Relaxed crystal structures

Mg3Zn3Sb4 (P3m1), relaxed in r2SCAN:
{"group": "P3m1", "cell": {"a": 4.385, "c": 14.455}, "sites": [["Mg", "1a", 0, 0, 0], ["Sb", "1b", "1/3", "2/3", 0.1158], ["Zn", "1c", "2/3", "1/3", 0.1858], ["Zn", "1b", "1/3", "2/3", 0.3074], ["Sb", "1c", "2/3", "1/3", 0.3753], ["Mg", "1a", 0, 0, 0.498], ["Sb", "1b", "1/3", "2/3", 0.6082], ["Mg", "1c", "2/3", "1/3", 0.6847], ["Zn", "1b", "1/3", "2/3", 0.8073], ["Sb", "1c", "2/3", "1/3", 0.8795]]}

Ca3Mg3Sb4 (P3m1), relaxed in r2SCAN:
{"group": "P3m1", "cell": {"a": 4.752, "c": 15.331}, "sites": [["Ca", "1a", 0, 0, 0], ["Sb", "1b", "1/3", "2/3", 0.119], ["Mg", "1c", "2/3", "1/3", 0.1782], ["Mg", "1b", "1/3", "2/3", 0.3089], ["Sb", "1c", "2/3", "1/3", 0.3672], ["Ca", "1a", 0, 0, 0.4876], ["Sb", "1b", "1/3", "2/3", 0.6055], ["Ca", "1c", "2/3", "1/3", 0.6764], ["Mg", "1b", "1/3", "2/3", 0.8165], ["Sb", "1c", "2/3", "1/3", 0.8782]]}

Ca3Mg3Sb4 (P63mc), relaxed in r2SCAN:
{"group": "P6_3mc", "cell": {"a": 4.724, "c": 30.136}, "sites": [["Ca", "2b", "1/3", "2/3", 0.5], ["Sb", "2a", 0, 0, 0.059], ["Mg", "2b", "1/3", "2/3", 0.0904], ["Mg", "2a", 0, 0, 0.1568], ["Sb", "2b", "1/3", "2/3", 0.1857], ["Ca", "2b", "1/3", "2/3", 0.7489], ["Sb", "2a", 0, 0, 0.3071], ["Ca", "2b", "1/3", "2/3", 0.3495], ["Mg", "2a", 0, 0, 0.408], ["Sb", "2b", "1/3", "2/3", 0.9341]]}

Ca3Mg3Sb4 (R3m), relaxed in r2SCAN:
{"group": "R3m", "cell": {"a": 4.702, "c": 46.324}, "sites": [["Ca", "3a", 0, 0, 0], ["Sb", "3a", 0, 0, 0.7047], ["Mg", "3a", 0, 0, 0.3922], ["Mg", "3a", 0, 0, 0.7686], ["Sb", "3a", 0, 0, 0.4541], ["Ca", "3a", 0, 0, 0.1622], ["Sb", "3a", 0, 0, 0.8666], ["Ca", "3a", 0, 0, 0.5619], ["Mg", "3a", 0, 0, 0.9309], ["Sb", "3a", 0, 0, 0.2853]]}

Ca3Mg3Sb4 (R-3m), relaxed in r2SCAN:
{"group": "R-3m", "cell": {"a": 4.728, "c": 90.319}, "sites": [["Mg", "6c", 0, 0, 0.6777], ["Sb", "6c", 0, 0, 0.3545], ["Ca", "6c", 0, 0, 0.0415], ["Sb", "6c", 0, 0, 0.7281], ["Ca", "6c", 0, 0, 0.4085], ["Mg", "6c", 0, 0, 0.7614], ["Sb", "6c", 0, 0, 0.104], ["Ca", "6c", 0, 0, 0.4586], ["Sb", "6c", 0, 0, 0.8122], ["Mg", "6c", 0, 0, 0.1556]]}
